Relaxed structures from a DFT study of an adlayer of atomic O on W(110)

They can include metastable forms and reference structures, such as a clean host or a free molecule. Learned potentials proposed many of the starting structures, and made any amorphous part.

A slab (O22W64), relaxed in rev-vdW-DF2 with the first 32 atoms held:
86
Lattice="10.9878 0 0 -3.6626 10.3594 0 0 0 22.5" pbc="T T F"
W 0 0 6
W 2.747 0 6
W 5.494 0 6
W 8.241 0 6
W -0.916 2.59 6
W 1.831 2.59 6
W 4.578 2.59 6
W 7.325 2.59 6
W -1.831 5.18 6
W 0.916 5.18 6
W 3.663 5.18 6
W 6.41 5.18 6
W -2.747 7.769 6
W 0 7.769 6
W 2.747 7.769 6
W 5.494 7.769 6
W 0.916 1.295 8.243
W 3.663 1.295 8.243
W 6.41 1.295 8.243
W 9.156 1.295 8.243
W 0 3.885 8.243
W 2.747 3.885 8.243
W 5.494 3.885 8.243
W 8.241 3.885 8.243
W -0.916 6.475 8.243
W 1.831 6.475 8.243
W 4.578 6.475 8.243
W 7.325 6.475 8.243
W -1.831 9.064 8.243
W 0.916 9.064 8.243
W 3.663 9.064 8.243
W 6.41 9.064 8.243
W 6.378 5.131 10.447
W -0.002 0.029 10.468
W 7.309 2.522 10.476
W 1.855 2.567 10.453
W 4.583 2.562 10.538
W 10.057 2.6 10.482
W -1.829 5.196 10.47
W 0.946 5.154 10.478
W 3.667 5.167 10.526
W 0.041 7.745 10.492
W 5.49 7.712 10.467
W -2.736 7.805 10.466
W -0.893 10.337 10.463
W 1.814 10.347 10.523
W 4.571 10.29 10.49
W 2.752 7.775 10.569
O 4.439 10.006 12.492
W 0.995 1.29 12.631
O 7.192 2.488 12.596
O 6.338 4.939 12.584
W 7.425 6.762 12.639
O 5.403 7.462 12.596
W 0.073 3.883 12.658
W 8.313 4.179 12.682
W -0.799 6.504 12.683
W -1.714 9.078 12.671
W 3.818 0.997 12.83
W 2.867 3.59 12.756
W 1.949 6.229 12.784
W 9.05 1.464 12.886
W 1.09 8.836 12.859
W 6.404 9.328 12.881
W 4.608 5.735 13.549
W 5.542 3.1 13.653
O 2.197 0.318 13.902
O 10.572 0.672 13.901
O 1.295 2.892 13.87
O 9.557 3.209 13.891
O 0.39 5.46 13.905
O 8.624 5.747 13.895
O -0.51 8.071 13.926
O 7.813 8.313 13.896
W 3.774 8.396 13.895
O 3.752 2.527 14.202
O 2.891 5.062 14.166
O 1.958 7.628 14.237
O 0.899 10.235 14.405
O 8.012 1.103 14.488
O 5.43 9.13 14.518
W 6.299 0.476 14.89
O 5.442 4.614 14.857
O 4.434 6.921 14.999
O 5.885 2.228 15.371
O 3.167 9.268 15.639

A slab (O22W64), relaxed in rev-vdW-DF2 with the first 32 atoms held:
86
Lattice="10.9878 0 0 -3.6626 10.3594 0 0 0 22.5" pbc="T T F"
W 0 0 6
W 2.747 0 6
W 5.494 0 6
W 8.241 0 6
W -0.916 2.59 6
W 1.831 2.59 6
W 4.578 2.59 6
W 7.325 2.59 6
W -1.831 5.18 6
W 0.916 5.18 6
W 3.663 5.18 6
W 6.41 5.18 6
W -2.747 7.769 6
W 0 7.769 6
W 2.747 7.769 6
W 5.494 7.769 6
W 0.916 1.295 8.243
W 3.663 1.295 8.243
W 6.41 1.295 8.243
W 9.156 1.295 8.243
W 0 3.885 8.243
W 2.747 3.885 8.243
W 5.494 3.885 8.243
W 8.241 3.885 8.243
W -0.916 6.475 8.243
W 1.831 6.475 8.243
W 4.578 6.475 8.243
W 7.325 6.475 8.243
W -1.831 9.064 8.243
W 0.916 9.064 8.243
W 3.663 9.064 8.243
W 6.41 9.064 8.243
W 0.947 5.162 10.45
W -0.884 10.342 10.45
W -0.005 0.018 10.482
W 7.308 2.523 10.478
W -0.923 2.612 10.473
W 1.856 2.562 10.467
W 4.574 2.578 10.533
W 6.387 5.128 10.485
W -1.836 5.198 10.482
W 3.672 5.176 10.514
W 0.024 7.742 10.467
W 5.477 7.703 10.478
W -2.754 7.791 10.473
W 2.743 7.758 10.533
W 4.556 10.308 10.485
W 1.841 10.356 10.514
W 1.015 1.311 12.646
O 7.184 2.389 12.593
W 0.115 3.902 12.639
O 6.312 4.858 12.637
W -0.816 6.491 12.646
O 5.352 7.568 12.592
W -1.716 9.082 12.639
O 4.482 10.038 12.638
W 8.316 4.146 12.693
W 6.485 9.325 12.693
W 3.811 0.993 12.799
W 2.862 3.653 12.791
W 1.98 6.173 12.799
W 1.031 8.833 12.791
W 9.163 1.538 12.905
W 7.331 6.718 12.906
W 5.445 3.108 13.487
W 3.614 8.289 13.487
O 2.221 0.306 13.886
O 10.577 0.537 13.892
O 1.298 2.895 13.891
O 9.649 3.268 13.891
O 0.389 5.485 13.886
O 8.746 5.718 13.892
O -0.533 8.075 13.891
O 7.818 8.447 13.892
W 6.572 0.608 14.097
W 4.74 5.787 14.093
O 3.726 2.476 14.172
O 1.895 7.656 14.171
O 2.856 5.077 14.26
O 1.024 10.256 14.26
O 8.289 1.306 14.587
O 6.457 6.486 14.586
O 5.966 2.025 15.069
O 5.197 4.311 15.055
O 4.138 7.205 15.066
O 3.366 9.491 15.055

A slab (O22W64), relaxed in rev-vdW-DF2 with the first 32 atoms held:
86
Lattice="10.9878 0 0 -3.6626 10.3594 0 0 0 22.5" pbc="T T F"
W 0 0 6
W 2.747 0 6
W 5.494 0 6
W 8.241 0 6
W -0.916 2.59 6
W 1.831 2.59 6
W 4.578 2.59 6
W 7.325 2.59 6
W -1.831 5.18 6
W 0.916 5.18 6
W 3.663 5.18 6
W 6.41 5.18 6
W -2.747 7.769 6
W 0 7.769 6
W 2.747 7.769 6
W 5.494 7.769 6
W 0.916 1.295 8.243
W 3.663 1.295 8.243
W 6.41 1.295 8.243
W 9.156 1.295 8.243
W 0 3.885 8.243
W 2.747 3.885 8.243
W 5.494 3.885 8.243
W 8.241 3.885 8.243
W -0.916 6.475 8.243
W 1.831 6.475 8.243
W 4.578 6.475 8.243
W 7.325 6.475 8.243
W -1.831 9.064 8.243
W 0.916 9.064 8.243
W 3.663 9.064 8.243
W 6.41 9.064 8.243
W 7.328 2.533 10.439
W 0.001 0.032 10.485
W -0.904 2.611 10.479
W 1.866 2.577 10.467
W 4.576 2.595 10.533
W 6.385 5.123 10.498
W -1.828 5.195 10.472
W 0.951 5.167 10.473
W 3.657 5.18 10.515
W 0.025 7.741 10.463
W 5.501 7.705 10.472
W 8.225 7.791 10.488
W -0.886 10.336 10.461
W 4.573 10.301 10.457
W 1.843 10.354 10.539
W 2.75 7.746 10.565
O 7.164 2.396 12.534
O 5.295 7.661 12.501
O 4.459 10.062 12.476
W 1.031 1.302 12.649
O 6.409 4.798 12.64
W 0.124 3.905 12.665
W 8.342 4.113 12.665
W -0.839 6.476 12.653
W -1.739 9.049 12.651
W 3.789 1.022 12.757
W 2.874 3.678 12.785
W 1.989 6.224 12.845
W 1.05 8.761 12.777
W 9.193 1.52 12.922
W 7.207 6.704 12.895
W 6.431 9.306 12.891
W 6.492 0.544 13.56
W 5.49 3.168 13.599
O 2.252 0.281 13.876
O 10.648 0.636 13.949
O 1.322 2.889 13.891
O 9.643 3.241 13.922
O 0.376 5.506 13.907
O 8.647 5.719 13.873
O -0.535 8.064 13.896
W 3.799 8.293 13.859
O 7.84 8.367 13.93
O 3.749 2.479 14.158
O 1.939 7.737 14.237
O 1.135 10.246 14.181
O 8.179 1.063 14.449
O 2.754 5.027 14.374
O 6.122 6.454 14.482
O 5.376 9.03 14.556
O 6.106 1.928 14.867
W 4.445 5.727 14.871
O 5.257 4.149 15.322
O 3.849 7.306 15.6

A slab (O22W64), relaxed in rev-vdW-DF2 with the first 32 atoms held:
86
Lattice="10.9878 0 0 -3.6626 10.3594 0 0 0 22.5" pbc="T T F"
W 0 0 6
W 2.747 0 6
W 5.494 0 6
W 8.241 0 6
W -0.916 2.59 6
W 1.831 2.59 6
W 4.578 2.59 6
W 7.325 2.59 6
W -1.831 5.18 6
W 0.916 5.18 6
W 3.663 5.18 6
W 6.41 5.18 6
W -2.747 7.769 6
W 0 7.769 6
W 2.747 7.769 6
W 5.494 7.769 6
W 0.916 1.295 8.243
W 3.663 1.295 8.243
W 6.41 1.295 8.243
W 9.156 1.295 8.243
W 0 3.885 8.243
W 2.747 3.885 8.243
W 5.494 3.885 8.243
W 8.241 3.885 8.243
W -0.916 6.475 8.243
W 1.831 6.475 8.243
W 4.578 6.475 8.243
W 7.325 6.475 8.243
W -1.831 9.064 8.243
W 0.916 9.064 8.243
W 3.663 9.064 8.243
W 6.41 9.064 8.243
W 0.933 5.148 10.445
W 5.487 7.729 10.412
W 0.014 0.031 10.466
W 7.304 2.542 10.523
W 1.858 2.557 10.468
W 4.571 2.568 10.543
W 10.054 2.615 10.485
W 6.408 5.132 10.49
W 3.668 5.151 10.53
W 9.144 5.207 10.486
W 0.033 7.738 10.473
W 2.748 7.746 10.515
W -2.743 7.795 10.49
W -0.872 10.339 10.473
W 4.549 10.328 10.479
W 1.829 10.355 10.505
O 5.427 7.657 12.451
O 7.1 2.462 12.575
W 0.096 3.863 12.644
O 6.221 5.07 12.573
O 4.584 10.021 12.564
W 1.047 1.299 12.654
W -0.822 6.462 12.65
W -1.671 9.08 12.658
W 6.514 9.371 12.668
W 2.004 6.092 12.77
W 1.112 8.762 12.803
W 3.904 0.968 12.889
W 9.028 1.574 12.889
W 2.958 3.533 12.855
W 8.199 4.156 12.902
W 7.307 6.775 12.884
W 3.705 8.241 13.383
O 2.256 0.301 13.91
O 10.503 0.596 13.86
O 1.314 2.883 13.896
O 9.652 3.23 13.914
O 0.395 5.461 13.876
O 8.727 5.875 13.941
O -0.475 8.05 13.885
O 7.819 8.48 13.897
W 4.738 5.45 14.106
W 5.661 2.969 14.209
O 2.048 7.554 14.153
O 3.751 2.384 14.328
O 2.846 5.05 14.271
O 1.018 10.089 14.415
O 7.996 1.238 14.518
O 6.115 6.651 14.536
O 7.253 3.888 14.602
W 6.382 0.394 14.918
O 3.708 9.117 15.076
O 4.915 4.361 15.538
O 5.771 1.843 15.865

A slab (O23W64), relaxed in rev-vdW-DF2 with the first 32 atoms held:
87
Lattice="10.9878 0 0 -3.6626 10.3594 0 0 0 22.5" pbc="T T F"
W 0 0 6
W 2.747 0 6
W 5.494 0 6
W 8.241 0 6
W -0.916 2.59 6
W 1.831 2.59 6
W 4.578 2.59 6
W 7.325 2.59 6
W -1.831 5.18 6
W 0.916 5.18 6
W 3.663 5.18 6
W 6.41 5.18 6
W -2.747 7.769 6
W 0 7.769 6
W 2.747 7.769 6
W 5.494 7.769 6
W 0.916 1.295 8.243
W 3.663 1.295 8.243
W 6.41 1.295 8.243
W 9.156 1.295 8.243
W 0 3.885 8.243
W 2.747 3.885 8.243
W 5.494 3.885 8.243
W 8.241 3.885 8.243
W -0.916 6.475 8.243
W 1.831 6.475 8.243
W 4.578 6.475 8.243
W 7.325 6.475 8.243
W -1.831 9.064 8.243
W 0.916 9.064 8.243
W 3.663 9.064 8.243
W 6.41 9.064 8.243
W 0.939 5.158 10.448
W -0.002 0.026 10.467
W 7.321 2.534 10.494
W 1.862 2.561 10.477
W 10.055 2.616 10.482
W 6.404 5.128 10.499
W -1.84 5.212 10.477
W 3.665 5.157 10.512
W 5.49 7.707 10.461
W -2.748 7.795 10.473
W 0.031 7.755 10.455
W 2.75 7.756 10.53
W -0.884 10.348 10.463
W 4.551 10.31 10.491
W 1.836 10.357 10.504
W 4.58 2.576 10.555
O 7.104 2.462 12.522
W 0.993 1.315 12.647
W 0.092 3.884 12.639
O 6.183 4.964 12.575
W -0.822 6.486 12.629
O 5.359 7.613 12.572
W -1.716 9.092 12.642
O 4.548 9.996 12.606
W 6.488 9.331 12.67
W 3.819 1.041 12.814
W 2.917 3.631 12.823
W 1.972 6.189 12.761
W 1.046 8.843 12.764
W 9.023 1.546 12.884
W 8.213 4.144 12.89
W 7.311 6.718 12.9
W 3.659 8.324 13.545
O 2.206 0.324 13.884
O 10.477 0.567 13.863
O 1.3 2.901 13.883
O 9.66 3.213 13.897
O 0.387 5.482 13.862
O 8.791 5.841 13.915
O -0.522 8.082 13.866
O 7.801 8.458 13.89
W 5.627 3.065 14.003
O 1.911 7.666 14.137
O 3.735 2.457 14.248
O 2.816 5.091 14.216
W 4.776 5.595 14.245
O 0.937 10.194 14.339
O 7.964 1.292 14.475
O 7.259 3.849 14.564
O 6.456 6.412 14.589
W 6.271 0.56 14.852
O 4.149 7.141 15.02
O 3.461 9.349 15.237
O 4.911 4.355 15.506
O 5.701 1.985 15.785

A slab (O23W64), relaxed in rev-vdW-DF2 with the first 32 atoms held:
87
Lattice="10.9878 0 0 -3.6626 10.3594 0 0 0 22.5" pbc="T T F"
W 0 0 6
W 2.747 0 6
W 5.494 0 6
W 8.241 0 6
W -0.916 2.59 6
W 1.831 2.59 6
W 4.578 2.59 6
W 7.325 2.59 6
W -1.831 5.18 6
W 0.916 5.18 6
W 3.663 5.18 6
W 6.41 5.18 6
W -2.747 7.769 6
W 0 7.769 6
W 2.747 7.769 6
W 5.494 7.769 6
W 0.916 1.295 8.243
W 3.663 1.295 8.243
W 6.41 1.295 8.243
W 9.156 1.295 8.243
W 0 3.885 8.243
W 2.747 3.885 8.243
W 5.494 3.885 8.243
W 8.241 3.885 8.243
W -0.916 6.475 8.243
W 1.831 6.475 8.243
W 4.578 6.475 8.243
W 7.325 6.475 8.243
W -1.831 9.064 8.243
W 0.916 9.064 8.243
W 3.663 9.064 8.243
W 6.41 9.064 8.243
W 10.965 0.02 10.483
W 7.338 2.535 10.463
W -0.918 2.624 10.479
W 1.86 2.571 10.472
W 4.579 2.584 10.518
W 6.42 5.11 10.473
W -1.83 5.21 10.481
W 0.954 5.169 10.473
W 3.663 5.181 10.537
W 5.48 7.703 10.504
W -2.756 7.792 10.465
W 0.026 7.759 10.46
W 2.737 7.76 10.508
W -0.893 10.337 10.458
W 4.581 10.293 10.471
W 1.834 10.341 10.55
O 7.128 2.343 12.484
O 6.236 4.885 12.528
O 5.363 7.407 12.521
O 4.39 10.236 12.503
W 0.978 1.295 12.645
W 0.099 3.902 12.65
W -0.822 6.482 12.649
W -1.779 9.065 12.624
W 3.77 1.055 12.75
W 2.887 3.643 12.811
W 1.993 6.257 12.811
W 1.057 8.805 12.804
W 9.134 1.572 12.88
W 8.237 4.101 12.898
W 7.314 6.692 12.856
W 6.277 9.242 12.867
W 6.474 0.553 13.734
O 2.198 0.297 13.856
O 10.53 0.591 13.893
O 1.308 2.886 13.878
O 9.7 3.239 13.943
W 5.511 3.302 13.922
O 0.4 5.499 13.875
O 8.772 5.806 13.918
O -0.553 8.101 13.867
O 7.779 8.405 13.876
W 4.682 5.771 14.053
O 3.785 2.428 14.229
O 2.793 5.076 14.222
O 0.998 10.333 14.172
O 1.816 7.653 14.341
O 8.046 1.278 14.508
O 7.227 3.791 14.543
O 5.186 8.938 14.479
O 6.342 6.442 14.565
W 3.505 8.316 14.931
O 4.895 4.312 15.356
O 2.889 9.928 15.522
O 4.019 6.765 15.718
